Relaxed point defects in SrPbTi2O6 (I4mm)

Each is one defect in a periodic cell, named by the atoms that it adds and removes. Nearby atoms may have rearranged, and its site needn't be the most stable one. Unless it was free, the lattice is the bulk crystal's, which may come from another functional.

Sr in place of one Ti atom (O36Pb6Sr7Ti11, charge -2), loosely relaxed in r2SCAN:
60
Lattice="2.7583 -8.275 -4.0444 8.275 -2.7583 4.0444 -2.7583 -8.275 4.0444" pbc="T T T"
O 4.05 -9.6 -2.142
Ti 2.801 -11.011 -2.038
O 8.174 -11.245 -0.214
O 2.777 -11.075 -0.179
O 5.474 -8.087 -0.189
Pb 2.904 -13.737 -0.087
O 5.425 -13.604 -0.087
Sr 5.552 -11.024 -0.055
Sr 0.023 -5.511 0.032
Pb 2.87 -8.298 0.062
O 2.572 -5.774 0.183
O 1.666 -15.294 1.423
O 9.611 -9.947 1.497
O 6.978 -15.053 1.645
O 4.268 -9.714 1.694
O 1.609 -9.346 1.718
O 4.25 -4.297 1.747
O 4.284 -15.324 1.755
O 6.981 -9.527 1.771
O 9.464 -12.597 1.95
O 1.247 -11.874 1.897
O 6.624 -6.698 1.929
O 1.45 -4.016 1.873
O 3.985 -1.597 1.926
Ti 2.828 -16.546 1.987
Sr 0.097 -13.791 1.997
Ti 5.549 -13.808 1.95
O 3.962 -12.543 1.989
O 6.747 -12.32 1.955
Ti 2.819 -11.004 2.013
Ti 8.283 -11.046 1.992
Ti 0.075 -8.287 2.01
Ti 5.55 -8.269 2
O 9.162 -7.08 1.977
Ti 2.81 -5.519 1.985
O 3.927 -7.087 2.058
O 1.153 -6.745 2.165
O 8.132 -16.254 3.7
O 0.101 -8.623 3.834
O 5.516 -13.919 3.854
Sr 8.319 -13.713 3.935
O 2.749 -10.853 3.884
O 8.269 -10.877 3.882
O 5.551 -8.431 3.859
Sr -2.676 -8.326 3.943
O 8.21 -5.358 3.88
Sr 2.907 -13.751 4.042
Sr 2.797 -8.273 3.996
Pb 5.563 -5.503 4.039
Pb 5.594 -16.553 4.079
Pb 0.072 -11.008 4.102
Pb 5.602 -11.041 4.09
O 6.999 -12.546 5.798
O 4.224 -12.28 5.772
O 6.999 -7.009 5.782
Ti 2.781 -11.02 6.045
O 6.741 -9.81 6.017
O 4.017 -9.566 5.984
Ti 5.542 -8.253 5.984
Ti 5.525 -13.78 6.052

Ti in place of one O atom (O35Pb6Sr6Ti13, charge +2), loosely relaxed in r2SCAN:
60
Lattice="2.7583 -8.275 -4.0444 8.275 -2.7583 4.0444 -2.7583 -8.275 4.0444" pbc="T T T"
Ti 2.696 -10.954 -2.306
O 4.205 -9.756 -2.038
Ti 2.597 -5.468 -1.898
Ti 5.589 -8.464 -1.843
Pb 3.202 -13.168 -0.43
Pb 2.78 -8.341 -0.236
O 0.244 -14.136 -0.137
O 2.678 -10.952 -0.059
O 8.191 -10.964 -0.123
O 0.082 -8.378 -0.111
O 2.665 -5.489 -0.054
Sr 5.633 -11.037 0.001
O 5.598 -8.405 -0.001
Ti 1.866 -14.79 0.909
O 4.261 -12.284 1.753
O 9.749 -12.284 1.823
O 1.349 -4.143 1.832
O 3.702 -15.001 1.86
O 1.576 -12.981 1.885
O 6.982 -12.561 1.933
Ti -0.003 -8.256 1.915
O 7.024 -7.05 1.933
O 4.253 -6.8 1.859
Ti 2.835 -5.58 1.896
O 4.033 -4.057 1.913
O 6.741 -15.315 2.032
Ti 5.506 -13.781 2.001
Ti 2.822 -10.97 1.995
Ti 8.234 -11.033 1.984
O 9.481 -9.554 1.954
O 3.982 -9.538 2.01
Ti 5.543 -8.27 2.03
O 1.445 -7 1.952
O 6.769 -4.267 1.971
O 1.189 -9.817 2.071
O 6.756 -9.795 2.056
Sr 8.05 -2.908 3.778
O 5.356 -13.784 3.884
Sr 8.325 -13.774 3.943
O 2.736 -11.198 3.884
O -0.386 -8.085 3.925
O 2.812 -5.56 3.923
O 8.314 -5.527 3.9
Sr 2.782 -13.773 4.039
Pb 5.538 -11.009 4.027
Sr 8.207 -8.275 3.995
Sr 2.753 -8.237 3.976
O 5.452 -8.168 3.951
Pb 5.408 -5.558 3.972
Pb 5.601 -16.556 4.072
Pb 0.052 -10.947 4.058
O 6.99 -15.049 5.722
O 1.491 -9.592 5.723
O 6.936 -9.607 5.688
Ti 5.523 -13.781 5.92
O 6.741 -12.327 5.879
O 4.217 -9.788 5.896
Ti 2.741 -11.061 5.977
Ti 5.531 -8.341 6.015
O 6.827 -6.805 5.977

Ti in place of one O atom (O35Pb6Sr6Ti13, charge +4), loosely relaxed in r2SCAN:
60
Lattice="2.7583 -8.275 -4.0444 8.275 -2.7583 4.0444 -2.7583 -8.275 4.0444" pbc="T T T"
O 3.987 -9.459 -2.434
Ti 2.769 -11.048 -2.008
O 1.517 -9.509 -2.001
Ti 3.026 -7.973 -1.638
O 3.004 -6.142 -0.637
O 5 -8.079 -0.529
O 8.265 -11.17 -0.238
O 2.897 -11.096 -0.173
O 5.478 -13.553 -0.093
Sr 0.085 -10.888 -0.077
Sr 5.467 -5.584 -0.068
Pb 2.729 -13.805 -0.005
Sr 5.529 -10.935 0.027
Sr 0.078 -5.477 0.051
Pb 2.72 -8.331 0.825
O 9.889 -9.803 1.499
O 6.915 -15.137 1.684
O 7.002 -9.549 1.714
O 6.801 -6.86 1.715
O 4.17 -4.25 1.708
O 1.482 -4.036 1.705
Ti 2.908 -16.545 1.817
O 4.161 -15.154 1.832
Ti -0.025 -13.605 1.773
O 1.414 -12.422 1.864
O 6.994 -12.4 1.928
O 1.378 -9.678 1.926
O 4.219 -9.676 1.949
O 1.381 -6.816 1.926
O 4.019 -1.504 1.903
O 4.164 -12.434 2.02
Ti 8.257 -11.014 2.016
Ti -0.084 -8.244 2.009
O 9.518 -7.031 1.998
Ti 8.219 -5.549 1.958
Ti 5.476 -2.835 1.965
Ti 5.575 -13.776 2.052
Ti 2.821 -11.116 2.092
O 4.056 -6.982 2.121
Ti 5.599 -8.244 2.154
Ti 2.767 -5.43 2.186
O 8.236 -16.328 3.837
O 8.152 -5.478 3.788
O 5.665 -13.891 3.875
O 2.732 -10.988 3.906
O 8.274 -10.863 3.861
O 0.052 -8.273 3.86
O 5.716 -8.305 3.934
Pb 5.553 -16.565 4.018
Pb -0.018 -10.958 4.019
Pb 5.496 -11.067 4.058
Sr 2.812 -8.309 4.121
Pb 5.555 -5.484 4.084
O 4.183 -12.379 5.752
O 6.921 -12.415 5.874
O 4.122 -9.612 5.918
O 6.906 -6.806 5.901
O 6.875 -9.639 6.016
Ti 5.497 -8.221 6.026
Sr 5.423 -11.114 7.625

Ti in place of one O atom (O35Pb6Sr6Ti13, charge +6), loosely relaxed in r2SCAN:
60
Lattice="2.7583 -8.275 -4.0444 8.275 -2.7583 4.0444 -2.7583 -8.275 4.0444" pbc="T T T"
O 4.081 -9.55 -2.156
Ti 2.66 -10.962 -2.136
Ti 5.539 -8.29 -1.974
Ti 2.523 -5.614 -2.013
Pb 3.416 -13.145 -0.155
O 8.222 -10.989 -0.157
O 2.821 -5.446 -0.162
Ti 1.612 -14.897 -0.119
O 2.786 -10.992 -0.072
Sr 5.655 -10.89 -0.081
Pb 2.822 -8.309 -0.055
O 5.477 -8.237 -0.111
Sr -0.031 -5.477 0.069
Pb 2.709 -2.688 0.07
O 1.422 -14.973 1.781
O -1.176 -12.288 1.849
Ti 0.079 -8.349 1.827
O 1.453 -6.978 1.839
Ti 2.86 -5.531 1.846
O 6.886 -15.134 1.925
O 4.059 -12.368 1.876
O 6.871 -12.406 1.899
O 9.602 -12.376 1.922
O 1.257 -9.816 1.884
O 6.838 -9.648 1.878
O 7.025 -6.944 1.872
O 4.242 -6.788 1.914
O 1.39 -4.088 1.92
O 4.109 -4.076 1.871
O 4.154 -15.139 1.962
Ti 8.116 -11.048 2.034
O 9.556 -9.622 1.995
O 4.065 -9.457 1.991
Ti 5.622 -8.179 2.032
Ti 5.475 -13.792 2.105
Ti 2.913 -10.797 2.061
O -1.348 -6.83 2.062
Sr 8.259 -13.789 3.893
O 5.521 -13.724 3.941
O 2.688 -11.072 3.878
O -0.107 -8.163 3.931
O 8.275 -5.541 3.932
O 2.781 -5.445 3.887
Pb 5.466 -16.574 3.972
O 8.298 -16.645 3.965
Sr 2.824 -13.78 4.045
O 8.184 -11.033 3.958
Sr 2.683 -8.152 4.023
O 5.584 -8.202 3.958
Pb 5.366 -5.431 3.998
Sr 7.905 -3.042 3.951
Pb 5.485 -11.072 4.168
O 4.105 -12.421 5.946
O 1.343 -9.605 5.91
O 4.145 -9.638 5.886
Ti 5.421 -8.188 5.86
O 6.801 -12.303 5.972
Ti 2.737 -11.032 5.991
O 6.873 -6.845 6.003
Ti 5.578 -13.782 6.051

Ti in place of one O atom (O35Pb6Sr6Ti13, charge +3, atomic moments summing to 1 μB), loosely relaxed in r2SCAN:
60
Lattice="2.7583 -8.275 -4.0444 8.275 -2.7583 4.0444 -2.7583 -8.275 4.0444" pbc="T T T"
Ti 2.693 -10.941 -2.301
O 4.192 -9.734 -2.066
Ti 2.585 -5.46 -1.898
Ti 5.586 -8.469 -1.841
Pb 3.222 -13.151 -0.421
O 8.197 -10.974 -0.155
Pb 2.786 -8.352 -0.172
O 0.214 -14.158 -0.125
O 2.691 -10.944 -0.081
O 0.08 -8.383 -0.118
O 2.67 -5.486 -0.067
Sr 5.644 -11.035 0.021
O 5.593 -8.407 -0.017
Ti 1.866 -14.784 0.891
O 4.254 -12.296 1.755
O 9.73 -12.299 1.808
O 4.246 -6.811 1.831
O 1.355 -4.132 1.826
O 3.674 -15.009 1.851
O 1.559 -12.984 1.86
O 6.978 -12.563 1.928
O 1.441 -6.995 1.936
O 7.022 -7.046 1.931
Ti 2.85 -5.587 1.911
O 4.04 -4.059 1.896
O 6.738 -15.312 2.017
Ti 5.522 -13.778 2.011
Ti 2.828 -10.966 2.003
Ti 8.245 -11.025 2.037
O 6.769 -9.791 2.038
O 9.493 -9.563 1.951
O 3.989 -9.54 1.989
Ti 0 -8.253 1.953
O 6.777 -4.266 1.956
O 1.197 -9.803 2.056
Ti 5.56 -8.265 2.052
Sr 8.048 -2.913 3.786
O 5.365 -13.791 3.892
O 2.738 -11.183 3.881
O 5.447 -8.178 3.938
O -0.38 -8.085 3.911
O 2.808 -5.557 3.898
O 8.303 -5.531 3.903
Sr 2.779 -13.773 4.028
Sr 8.329 -13.779 3.958
Pb 5.526 -11.002 4.036
Sr 8.219 -8.263 4.016
Sr 2.758 -8.246 3.983
Pb 5.423 -5.547 3.997
Pb 5.595 -16.568 4.071
Pb 0.046 -10.963 4.065
O 6.99 -15.055 5.738
O 1.478 -9.59 5.73
O 6.929 -9.608 5.684
Ti 5.515 -13.771 5.915
O 6.74 -12.333 5.886
O 4.215 -9.779 5.893
Ti 2.738 -11.062 5.995
Ti 5.54 -8.344 6.028
O 6.818 -6.812 5.979

Ti in place of one O atom (O35Pb6Sr6Ti13, charge +5, atomic moments summing to 0.8 μB), loosely relaxed in r2SCAN:
60
Lattice="2.7583 -8.275 -4.0444 8.275 -2.7583 4.0444 -2.7583 -8.275 4.0444" pbc="T T T"
O 3.982 -9.448 -2.48
Ti 2.77 -11.057 -2.039
O 1.532 -9.497 -1.967
Ti 2.989 -8.03 -1.633
O 3.054 -6.181 -0.699
O 4.962 -8.089 -0.582
O 8.267 -11.176 -0.24
O 2.918 -11.111 -0.187
Pb 2.831 -13.671 -0.057
O 5.455 -13.562 -0.095
Sr 0.092 -10.881 -0.076
Sr 5.473 -5.596 -0.078
Sr 5.532 -10.936 0.04
Sr 0.055 -5.486 0.048
Pb 2.717 -8.326 0.849
O 9.894 -9.807 1.489
O 6.915 -15.142 1.719
O 6.994 -9.554 1.721
O 6.815 -6.874 1.713
O 4.162 -4.238 1.702
O 1.47 -4.052 1.706
Ti 2.94 -16.587 1.802
Ti -0.059 -13.587 1.763
O 4.152 -15.156 1.854
O 1.415 -12.429 1.856
O 6.999 -12.405 1.929
O 1.38 -6.802 1.921
O 4.046 -1.48 1.927
O 4.17 -12.427 2.021
Ti 8.241 -11.012 2.021
O 1.373 -9.662 1.961
O 4.213 -9.666 1.956
Ti -0.098 -8.226 2.016
O 9.551 -7.002 2.048
Ti 8.2 -5.547 1.96
Ti 5.481 -2.858 1.964
Ti 5.573 -13.786 2.073
Ti 2.817 -11.117 2.11
O 4.064 -6.97 2.096
Ti 5.597 -8.246 2.166
Ti 2.778 -5.432 2.178
O 8.132 -5.48 3.797
O 8.273 -16.384 3.86
O 5.669 -13.888 3.893
O 2.731 -10.989 3.916
O 8.273 -10.867 3.866
O 5.699 -8.29 3.943
O 0.006 -8.212 3.887
Pb 5.536 -16.59 3.996
Pb 5.505 -11.071 4.044
Pb -0.034 -10.967 3.968
Sr 2.826 -8.301 4.119
Pb 5.546 -5.49 4.102
O 4.177 -12.387 5.754
O 6.921 -12.411 5.899
O 4.122 -9.612 5.926
O 6.909 -6.805 5.919
O 6.873 -9.633 5.983
Ti 5.492 -8.236 6.034
Sr 5.414 -11.11 7.604

Ti in place of one Sr atom (O36Pb6Sr5Ti13, charge +2), loosely relaxed in r2SCAN:
60
Lattice="2.7583 -8.275 -4.0444 8.275 -2.7583 4.0444 -2.7583 -8.275 4.0444" pbc="T T T"
Ti 3.084 -8.286 -3.087
O 4.088 -9.549 -2.102
Ti 2.714 -11.118 -2.05
O 0.199 -8.279 -0.287
O 2.581 -10.997 -0.208
O 8.056 -11.017 -0.249
O 5.704 -8.285 -0.178
O 2.59 -5.567 -0.203
O 0.159 -2.774 -0.216
Pb 2.749 -13.748 0.012
Sr 5.483 -11.042 -0.041
Pb 2.777 -2.79 0.021
Pb 2.629 -8.282 0.253
O 9.894 -12.26 1.502
O 9.904 -9.804 1.515
O 4.094 -15.157 1.647
O 4.159 -12.409 1.709
O 4.106 -4.134 1.695
O 6.887 -15.183 1.833
O 4.168 -9.657 1.774
O 4.14 -6.901 1.773
O 1.339 -15.273 1.916
O 1.433 -12.502 1.915
O 7.032 -12.468 1.885
Ti 8.274 -11.035 1.935
O 7.061 -9.589 1.89
O 6.92 -6.881 1.885
O 1.396 -4.071 1.916
Ti 5.535 -13.787 1.976
Ti -0.011 -13.717 2.015
Ti 2.774 -11.019 2.01
O 1.358 -9.62 2
Ti -0.186 -8.278 2.04
Ti 5.544 -8.253 2
O 1.352 -6.936 2.02
Ti 2.759 -5.526 2.011
Ti 5.536 -2.793 2.01
Ti 2.934 -16.549 2.076
O 8.412 -16.51 3.811
O 5.412 -13.845 3.785
O 2.851 -11.066 3.824
O -0.741 -8.292 3.849
O 5.455 -8.248 3.817
O 2.884 -5.473 3.834
Sr 2.767 -13.777 4.041
Sr 8.236 -13.811 3.993
Sr 2.826 -8.277 3.977
Sr 8.236 -8.261 4.001
Pb 5.499 -5.531 4.033
Pb 5.599 -16.565 4.086
Pb 5.467 -11.044 4.094
O 6.903 -12.448 5.631
O 1.326 -9.662 5.679
O 6.9 -9.627 5.651
O 6.874 -15.249 5.79
O 6.852 -6.817 5.784
O 4.126 -12.419 5.871
O 4.114 -9.654 5.856
Ti 5.471 -8.331 6.05
Ti 5.491 -13.75 6.076

Ti in place of one Sr atom (O36Pb6Sr5Ti13, charge +1, atomic moments summing to 0.9 μB), loosely relaxed in r2SCAN:
60
Lattice="2.7583 -8.275 -4.0444 8.275 -2.7583 4.0444 -2.7583 -8.275 4.0444" pbc="T T T"
Ti 2.97 -8.285 -3.137
O 4.107 -9.61 -2.158
Ti 2.729 -11.11 -2.037
O 0.185 -8.268 -0.273
O 2.599 -11.004 -0.202
O 8.072 -11.033 -0.242
O 5.662 -8.276 -0.21
O 2.595 -5.573 -0.202
Pb 2.727 -13.8 0.043
Sr 5.485 -11.04 -0.046
Pb 8.333 -8.286 0.043
Pb 2.769 -2.751 0.052
Pb 2.665 -8.282 0.188
O 9.816 -12.3 1.562
O 9.827 -9.77 1.55
O 4.117 -15.165 1.665
O 4.154 -12.415 1.719
O 4.114 -4.128 1.693
O 6.907 -15.171 1.826
O 4.163 -9.655 1.757
O 4.134 -6.906 1.761
O 1.353 -15.217 1.854
O 1.408 -12.47 1.915
O 7.003 -12.458 1.891
O 7.022 -9.592 1.87
O 6.919 -6.886 1.869
O 1.395 -4.091 1.907
Ti 2.88 -16.558 2.022
Ti 5.526 -13.793 1.976
Ti -0.016 -13.726 2.021
Ti 2.775 -11.023 2.007
Ti 8.26 -11.037 1.957
O 1.378 -9.615 1.967
Ti 5.539 -8.256 1.987
O 1.371 -6.927 1.992
Ti 2.765 -5.529 2.007
Ti -0.141 -8.276 2.066
O 8.395 -16.503 3.82
O 5.419 -13.836 3.791
O 2.856 -11.05 3.824
O 5.454 -8.259 3.81
O 2.888 -5.474 3.833
O 8.402 -5.534 3.832
O -0.481 -8.289 3.878
Sr 2.759 -13.786 4.03
Sr 8.237 -13.803 4.004
Sr 2.816 -8.28 3.985
Sr 8.237 -8.271 4.008
Pb 5.482 -11.041 4.129
Pb 5.514 -5.531 4.062
O 6.907 -12.443 5.671
O 1.35 -9.663 5.701
O 6.911 -9.628 5.686
O 6.868 -15.235 5.791
O 6.864 -6.835 5.784
O 4.128 -12.423 5.854
O 4.124 -9.651 5.858
Ti 5.498 -13.755 6.074
Ti 2.779 -11.059 6.054
Ti 5.483 -8.323 6.054

Ti in place of one Pb atom (O36Pb5Sr6Ti13, charge +2), loosely relaxed in r2SCAN:
60
Lattice="2.7583 -8.275 -4.0444 8.275 -2.7583 4.0444 -2.7583 -8.275 4.0444" pbc="T T T"
O 4.134 -9.691 -2.308
Ti 2.749 -11.002 -2.029
Ti 5.41 -8.245 -1.999
Ti 2.744 -5.646 -2.026
O 2.836 -11.183 -0.228
O 8.295 -11.163 -0.22
O 5.005 -8.097 -0.2
O 2.893 -6.117 -0.223
Sr 0.049 -11.022 -0.058
Pb 2.718 -13.799 0.046
Sr 5.491 -10.979 -0.005
Sr 0.037 -5.532 -0.01
Ti 2.968 -8.033 0.842
O 1.622 -9.415 1.419
O 1.378 -15.172 1.518
O 9.628 -9.685 1.668
O 6.869 -9.631 1.669
O 4.049 -9.493 1.669
O 1.534 -6.977 1.726
O 1.4 -4.166 1.667
O 4.168 -4.206 1.722
O 6.897 -15.144 1.751
O 6.886 -12.412 1.831
O 6.825 -6.863 1.78
O 4.068 -15.138 1.917
O 9.598 -12.477 1.902
O 1.353 -12.386 1.913
Ti 5.533 -13.78 2.035
O 4.134 -12.338 1.966
Ti 2.742 -11.054 1.979
Ti 8.291 -11.055 2.013
Ti -0.008 -8.291 1.956
Ti 5.628 -8.297 2.047
O 3.987 -7.037 2.024
O 9.594 -7.028 2.001
O 4.058 -1.402 2.002
Ti 2.743 -5.392 2.063
O 8.22 -16.421 3.84
O 8.167 -10.903 3.808
O 2.679 -10.823 3.799
O 0.174 -8.4 3.777
O 8.189 -5.451 3.81
O 5.615 -13.843 3.872
O 5.596 -8.383 3.858
O 2.66 -5.402 3.869
Sr 2.791 -13.768 3.987
Pb 5.622 -16.558 4.072
Pb 5.501 -11.069 4.102
Pb -0.003 -10.929 4.099
Pb 5.558 -5.487 4.143
Sr 2.733 -8.253 4.189
O 4.204 -12.358 5.756
O 6.898 -6.909 5.818
O 7.028 -12.491 5.854
O 4.136 -9.643 5.927
Ti 5.533 -13.823 6.036
O 6.931 -9.689 5.992
Ti 2.761 -11.016 6.061
Ti 5.536 -8.254 6.051
Sr 5.487 -11.068 8.01

Ti in place of one Pb atom (O36Pb5Sr6Ti13, charge +1, atomic moments summing to 0.9 μB), loosely relaxed in r2SCAN:
60
Lattice="2.7583 -8.275 -4.0444 8.275 -2.7583 4.0444 -2.7583 -8.275 4.0444" pbc="T T T"
O 4.136 -9.69 -2.293
Ti 2.761 -11.012 -2.035
Ti 5.435 -8.249 -1.992
Ti 2.755 -5.62 -2.012
O 2.84 -11.174 -0.228
O 8.306 -11.155 -0.221
O 5.112 -8.134 -0.192
O 2.859 -6.005 -0.209
Sr 0.041 -11.024 -0.045
Sr 5.501 -10.992 -0.002
Sr 0.034 -5.524 -0.014
Pb 2.729 -13.786 0.065
Pb 2.755 -2.668 0.069
Ti 2.912 -8.102 0.78
O 1.538 -9.506 1.472
O 1.384 -15.169 1.559
O 6.901 -15.141 1.734
O 9.635 -9.684 1.681
O 6.877 -9.623 1.672
O 4.056 -9.543 1.702
O 1.4 -4.163 1.667
O 4.155 -4.179 1.73
O 6.885 -12.405 1.832
O 1.49 -6.973 1.76
O 6.851 -6.87 1.789
O 4.083 -15.148 1.892
O 9.599 -12.477 1.902
O 1.358 -12.411 1.906
Ti 5.527 -13.776 2.025
O 4.12 -12.372 1.96
Ti 2.741 -11.033 1.997
Ti 8.292 -11.042 2.006
Ti 0.002 -8.283 1.969
Ti 5.594 -8.277 2.028
O 4.047 -6.976 1.971
O 9.603 -7.01 1.985
Ti 2.757 -5.431 2.041
O 4.067 -1.405 1.992
O 8.219 -16.423 3.828
O 8.193 -10.902 3.809
O 2.677 -10.842 3.816
O 0.15 -8.403 3.79
O 5.585 -8.374 3.848
O 8.189 -5.437 3.812
O 5.611 -13.85 3.865
O 2.667 -5.409 3.859
Sr 2.775 -13.779 4.019
Pb 5.609 -16.556 4.101
Pb 5.519 -11.053 4.103
Sr 2.747 -8.237 4.121
Pb 5.552 -5.497 4.138
O 4.199 -12.357 5.749
O 6.991 -12.474 5.845
O 6.903 -6.911 5.817
O 4.13 -9.64 5.911
Ti 5.536 -13.814 6.033
O 6.905 -9.697 5.981
Ti 5.53 -8.253 6.041
Ti 2.757 -11.017 6.053
Sr 5.501 -11.053 8.025

Pb in place of one O atom (O35Pb7Sr6Ti12, charge +2), loosely relaxed in r2SCAN:
60
Lattice="2.7583 -8.275 -4.0444 8.275 -2.7583 4.0444 -2.7583 -8.275 4.0444" pbc="T T T"
Ti 2.828 -11.177 -2.239
O 4.111 -9.66 -2.144
O 2.832 -11.171 -0.219
O 8.205 -11.181 -0.164
Pb 2.766 -8.982 -0.142
O 5.387 -8.136 -0.122
Pb 2.595 -6.242 -0.077
Pb 8.163 -8.307 -0.02
Pb 2.851 -13.817 0.053
O 5.375 -13.599 0.077
Sr 5.571 -10.972 0.08
Ti -0.027 -13.7 1.499
O 9.602 -9.7 1.483
O 6.898 -15.129 1.743
O 1.378 -9.664 1.706
O 1.459 -4.185 1.681
O 1.316 -15.132 1.76
O 4.093 -9.682 1.781
O 6.893 -9.614 1.797
O 4.175 -4.151 1.818
O 4.093 -15.174 1.875
O 1.304 -12.41 1.929
Ti 8.319 -10.962 1.948
Ti 0.074 -8.199 1.93
Ti 5.422 -8.214 1.947
O 9.599 -6.965 1.942
O 6.848 -6.875 1.925
Ti 2.723 -16.492 2.017
O 9.634 -12.48 1.965
O 6.865 -12.398 1.994
O 1.417 -6.843 1.959
O 4.054 -1.402 1.957
Ti 5.574 -13.784 2.06
O 4.052 -12.456 2.064
Ti 2.75 -11.096 2.103
O 4.127 -6.889 2.2
Ti 2.907 -5.37 2.323
O 8.218 -16.369 3.733
Sr 7.961 -8.212 3.82
Sr 8.269 -13.717 3.904
O 2.671 -10.915 3.917
O 8.325 -10.839 3.851
O 5.471 -8.43 3.899
O 0.034 -8.339 3.858
O 8.266 -5.435 3.885
O 5.554 -13.894 3.954
Sr 2.739 -8.265 4.028
Sr 2.981 -13.726 4.076
Pb 5.599 -11.042 4.054
Pb 0.061 -10.846 4.051
Pb 5.604 -5.45 4.13
O 4.184 -12.353 5.848
O 6.929 -12.428 5.839
O 6.918 -6.931 5.76
O 6.848 -9.699 5.933
Ti 5.488 -8.307 5.857
Ti 5.583 -13.769 5.991
O 4.088 -9.622 5.992
Ti 2.771 -11.008 6.084
Sr 5.557 -11.069 7.962

Pb in place of one O atom (O35Pb7Sr6Ti12, charge +4), loosely relaxed in r2SCAN:
60
Lattice="2.7583 -8.275 -4.0444 8.275 -2.7583 4.0444 -2.7583 -8.275 4.0444" pbc="T T T"
O 1.649 -9.372 -2.283
O 4.365 -9.837 -2.159
Ti 2.785 -11.058 -2.007
Pb 3.222 -7.844 -1.696
O 5.582 -8.291 -0.296
O 2.716 -5.458 -0.276
O 2.715 -10.979 -0.157
O 8.239 -10.956 -0.243
Pb 2.83 -13.742 -0.08
Sr 5.52 -11.009 -0.026
Pb 8.256 -8.32 0.004
Sr 5.535 -5.562 0.001
Sr 0.01 -5.537 0.015
Pb 2.685 -2.797 0.042
Pb 2.535 -8.486 0.772
O 4.029 -15.041 1.783
O 1.561 -12.65 1.848
O 4.273 -12.317 1.756
O 9.488 -9.407 1.839
O 7.023 -6.996 1.803
O 4.192 -6.858 1.8
O 4.028 -4.025 1.831
Ti 3.088 -16.658 1.898
O 6.848 -15.222 1.903
O 9.542 -14.983 1.899
Ti -0.139 -13.481 1.919
O 7.089 -12.504 1.877
O 6.815 -9.718 1.852
O 1.293 -4.238 1.893
Ti 5.554 -13.762 2.029
Ti 8.251 -10.983 2.024
O 1.271 -9.76 1.993
O 4.052 -9.579 1.992
Ti 5.571 -8.251 2.042
O 1.461 -7.005 2.026
Ti 8.205 -5.514 1.99
Ti 2.802 -11.192 2.078
Ti -0.142 -8.252 2.134
Ti 2.803 -5.485 2.052
O 5.46 -13.718 3.845
O 8.324 -5.565 3.829
O 8.345 -16.632 3.918
Sr 8.285 -13.663 3.945
O 2.837 -11.218 3.882
O 8.335 -11.024 3.866
O 5.574 -8.187 3.873
O 2.862 -5.501 3.875
Pb 5.53 -10.997 4.006
O -0.243 -8.18 3.981
Sr 2.937 -8.227 4.052
Pb 5.521 -5.521 4.11
O 7.021 -14.891 5.746
O 1.598 -9.583 5.666
O 4.275 -9.729 5.832
O 4.058 -12.494 5.941
O 6.758 -12.25 5.884
O 6.994 -9.533 5.885
Ti 2.761 -11.103 6
Ti 5.517 -8.237 6.094
Sr 5.346 -11.089 7.63

Pb in place of one O atom (O35Pb7Sr6Ti12, charge -2), loosely relaxed in r2SCAN:
60
Lattice="2.7583 -8.275 -4.0444 8.275 -2.7583 4.0444 -2.7583 -8.275 4.0444" pbc="T T T"
O 3.992 -9.536 -2.153
Ti 2.837 -11.093 -2.116
Pb 2.844 -13.719 -0.088
O 8.326 -11.11 -0.128
O 2.865 -11.047 -0.113
Pb 2.703 -8.575 -0.133
Pb 8.223 -8.318 -0.065
O 5.334 -8.101 -0.143
Pb 2.763 -5.69 -0.138
Sr 5.556 -10.977 -0.018
O 5.409 -13.554 0.101
O 1.472 -15.111 1.521
Ti 0.077 -13.739 1.461
O 1.243 -12.251 1.536
O 6.972 -15.058 1.72
O 9.734 -9.772 1.657
O 1.482 -9.554 1.836
O 6.972 -9.551 1.778
Ti 2.719 -16.496 1.913
O 4.201 -15.293 1.862
Ti 2.732 -11.082 1.928
Ti 8.342 -10.964 1.908
O 4.214 -9.786 1.889
Ti 5.427 -8.258 1.939
O 6.772 -6.818 1.948
Ti 5.546 -13.745 1.991
O 9.543 -12.524 1.975
O 6.801 -12.306 2.013
Ti 0.044 -8.216 1.968
O 1.512 -3.997 2.014
Ti 5.48 -2.802 1.977
O 3.973 -1.534 1.998
O 3.97 -12.544 2.069
O 4.298 -4.288 2.101
O 4.012 -7.055 2.251
O 1.262 -6.831 2.29
Ti 2.825 -5.547 2.297
O 8.011 -16.541 3.665
O 5.566 -13.893 3.939
Sr 8.241 -13.677 3.854
O 2.543 -11.091 3.907
O 8.344 -10.86 3.927
O -0.005 -8.489 3.914
O 5.551 -8.422 3.881
Sr 8.008 -8.26 3.886
O 8.284 -5.535 3.92
Pb 0.048 -10.916 4.018
Sr 2.692 -8.38 3.996
Pb 5.634 -5.435 4.025
Sr 3.04 -13.727 4.063
Pb 5.554 -11.025 4.063
O 6.745 -15.314 5.834
O 4.001 -9.601 5.803
Ti 5.453 -8.278 5.849
O 6.997 -12.53 5.873
O 4.255 -12.322 5.874
O 6.988 -7.006 5.902
Ti 5.612 -13.843 5.967
O 6.772 -9.791 5.982
Sr 5.539 -11.098 7.927
